Relaxed structures from a DFT study of these cases:
- interstitial N in W (Im-3m)
- a neutral W vacancy in W (Im-3m)
- N trapped at a vacancy in W (Im-3m)
- N migration by the interstitial mechanism in W (Im-3m)

They can include metastable forms, forms that only their symmetry keeps from distorting, and reference structures, such as a clean host or a free molecule. Many lattices were held, and may come from another functional. Learned potentials proposed many of the starting structures, and made any amorphous part.

A supercell (1 N and 108 W atoms), relaxed in r2SCAN:
109
Lattice="-9.5187 0 -9.5187 9.5187 -9.5187 0 -9.5187 -9.5187 0" pbc="T T T"
W -19.012 -9.518 -9.495
W -15.888 -9.518 -9.495
W -12.707 -9.518 -9.517
W -3.156 -9.518 -9.517
W -7.931 -17.11 -7.932
W -11.113 -14.253 -7.932
W -4.75 -14.253 -7.932
W -7.931 -14.185 -7.932
W -14.279 -11.129 -7.932
W -11.114 -11.096 -7.932
W -7.931 -11.085 -7.932
W -4.748 -11.096 -7.932
W -1.584 -11.129 -7.932
W -7.931 -7.951 -7.932
W -14.279 -7.907 -7.932
W -11.114 -7.94 -7.932
W -4.748 -7.94 -7.932
W -1.584 -7.908 -7.932
W -7.931 -4.851 -7.932
W -11.113 -4.784 -7.932
W -4.75 -4.784 -7.932
W -7.931 -1.926 -7.932
N -7.931 0.001 -7.932
W 0.026 -9.518 -6.369
W -6.369 0 -6.369
W -3.173 -15.866 -6.342
W -9.539 -15.815 -6.325
W -6.324 -15.815 -6.324
W -9.524 -12.672 -6.34
W -6.339 -12.672 -6.34
W -3.171 -12.689 -6.342
W -12.707 -9.518 -6.348
W -9.525 -9.518 -6.34
W -6.337 -9.518 -6.34
W -3.156 -9.518 -6.348
W -9.524 -6.365 -6.34
W -6.339 -6.365 -6.34
W -3.171 -6.347 -6.342
W -9.539 -3.221 -6.325
W -6.324 -3.221 -6.324
W -3.173 -3.171 -6.342
W -4.764 -17.454 -4.763
W -7.931 -14.254 -4.75
W -11.11 -11.099 -4.753
W -7.931 -11.096 -4.752
W -4.753 -11.099 -4.753
W -1.58 -11.101 -4.763
W 1.587 -11.126 -4.756
W -11.11 -7.938 -4.753
W -7.931 -7.94 -4.752
W -4.753 -7.938 -4.753
W -1.581 -7.935 -4.763
W 1.587 -7.91 -4.756
W -7.931 -4.783 -4.75
W -4.764 -1.583 -4.763
W -4.75 -14.268 -4.75
W -1.595 -14.288 -4.75
W -4.749 -4.769 -4.75
W -1.595 -4.749 -4.75
W -6.341 -15.866 -3.173
W -3.172 -15.867 -3.173
W -0.003 -15.866 -3.172
W -6.341 -12.689 -3.172
W -3.172 -12.688 -3.173
W -0.003 -12.689 -3.173
W -9.516 -9.518 -3.159
W -6.347 -9.518 -3.159
W -3.172 -9.518 -3.173
W 0.003 -9.518 -3.187
W 3.172 -9.518 -3.187
W -6.341 -6.347 -3.172
W -3.172 -6.349 -3.173
W -0.003 -6.347 -3.173
W -6.341 -3.171 -3.173
W -3.172 -3.169 -3.173
W -0.003 -3.171 -3.172
W -3.172 0 -3.173
W -1.58 -17.454 -1.583
W -4.75 -14.288 -1.596
W -1.595 -14.268 -1.596
W 1.587 -14.254 -1.595
W -7.931 -11.126 -1.589
W -4.764 -11.101 -1.583
W -1.591 -11.099 -1.592
W 1.587 -11.096 -1.593
W 4.766 -11.099 -1.592
W -7.931 -7.91 -1.589
W -4.764 -7.935 -1.583
W -1.591 -7.938 -1.592
W 1.587 -7.94 -1.593
W 4.766 -7.938 -1.592
W -1.595 -4.769 -1.596
W 1.587 -4.783 -1.595
W -4.75 -4.749 -1.596
W -1.58 -1.583 -1.583
W -3.171 -15.866 -0.004
W -0.02 -15.815 -0.021
W 3.195 -15.815 -0.021
W -3.173 -12.689 -0.004
W -0.005 -12.672 -0.005
W 3.179 -12.672 -0.005
W -0.007 -9.518 -0.005
W 3.181 -9.518 -0.005
W -0.005 -6.365 -0.005
W 3.18 -6.365 -0.005
W -3.173 -6.347 -0.004
W -3.171 -3.171 -0.004
W -0.02 -3.221 -0.021
W 3.195 -3.221 -0.021

A supercell (1 N and 107 W atoms), relaxed in r2SCAN:
108
Lattice="-9.5187 0 -9.5187 9.5187 -9.5187 0 -9.5187 -9.5187 0" pbc="T T T"
W -9.518 -15.866 -9.486
W -6.356 -15.875 -9.516
W -15.867 -9.519 -9.483
W -3.169 -9.519 -9.483
W -3.161 -6.356 -9.516
W -12.68 -3.164 -9.516
W -9.518 -3.172 -9.486
W -6.356 -3.164 -9.516
W -7.941 -17.458 -7.926
W -11.107 -14.277 -7.932
W -7.929 -14.277 -7.932
W -4.759 -14.278 -7.932
W -14.277 -11.108 -7.933
W -11.107 -11.108 -7.943
W -7.93 -11.108 -7.943
W -4.759 -11.108 -7.933
W -1.577 -11.099 -7.927
W -14.277 -7.93 -7.933
W -11.107 -7.93 -7.943
W -7.93 -7.93 -7.943
W -4.759 -7.93 -7.933
W -1.577 -7.939 -7.927
W -11.107 -4.761 -7.932
W -7.929 -4.761 -7.932
W -4.759 -4.76 -7.932
W -7.94 -1.58 -7.926
W -9.518 -12.695 -6.355
W -12.695 -9.519 -6.354
W -9.518 -9.519 -6.397
W -6.341 -9.519 -6.354
W 0 -9.519 -6.367
W -9.518 -6.343 -6.355
W -6.353 -15.872 -6.348
W -3.182 -15.855 -6.346
W -6.335 -12.702 -6.346
W -3.165 -12.685 -6.348
W 0.001 -12.688 -6.34
W -3.169 -9.519 -6.339
W 3.17 -9.519 -6.339
W -3.165 -6.353 -6.348
W -6.335 -6.336 -6.346
W 0.001 -6.35 -6.34
W -6.353 -3.166 -6.348
W -3.182 -3.183 -6.346
W -4.76 -17.452 -4.758
W -7.933 -14.279 -4.758
W -4.759 -14.278 -4.754
W -1.585 -14.278 -4.758
W -11.12 -11.12 -4.781
W -7.917 -11.12 -4.781
W -4.757 -11.105 -4.758
W -11.119 -7.918 -4.781
W -7.917 -7.918 -4.781
W -4.757 -7.933 -4.758
W -7.933 -4.76 -4.758
W -4.759 -4.76 -4.755
W -1.584 -4.76 -4.758
W -4.76 -1.586 -4.758
W -1.586 -11.106 -4.749
W 1.587 -11.106 -4.749
W -1.586 -7.932 -4.749
W 1.587 -7.932 -4.749
W -9.518 -9.519 -3.405
W -6.34 -15.86 -3.173
W -3.161 -15.875 -3.163
W -9.518 -12.681 -3.172
W -6.356 -12.681 -3.163
W -3.178 -12.697 -3.173
W 0.001 -12.697 -3.168
W -12.677 -9.519 -3.171
W -6.359 -9.519 -3.171
W -3.18 -9.519 -3.168
W 0.001 -9.519 -3.177
W 3.181 -9.519 -3.168
W -9.518 -6.357 -3.172
W -6.356 -6.357 -3.163
W -3.178 -6.341 -3.173
W 0.001 -6.341 -3.168
W -6.34 -3.178 -3.173
W -3.161 -3.163 -3.163
W -4.759 -14.278 -1.579
W -1.585 -14.296 -1.588
W 1.586 -14.296 -1.588
W -4.777 -11.106 -1.587
W -1.591 -11.11 -1.587
W 1.592 -11.11 -1.587
W 4.779 -11.106 -1.587
W -4.777 -7.932 -1.587
W -1.591 -7.928 -1.587
W 1.592 -7.928 -1.587
W 4.779 -7.932 -1.587
W -4.759 -4.76 -1.579
W -1.585 -4.742 -1.588
W 1.586 -4.742 -1.588
W -1.51 -17.526 -1.532
W -8.008 -11.031 -1.532
W -8.007 -8.006 -1.532
W -1.51 -1.512 -1.532
N -9.518 -9.519 -1.361
W -3.176 -12.696 -0.003
W 0.001 -12.698 -0.003
W 3.177 -12.696 -0.003
W -3.182 -9.519 -0.002
W 0.001 -9.519 -0.014
W 3.183 -9.519 -0.002
W -3.176 -6.342 -0.003
W 0.001 -6.34 -0.003
W 3.177 -6.342 -0.003
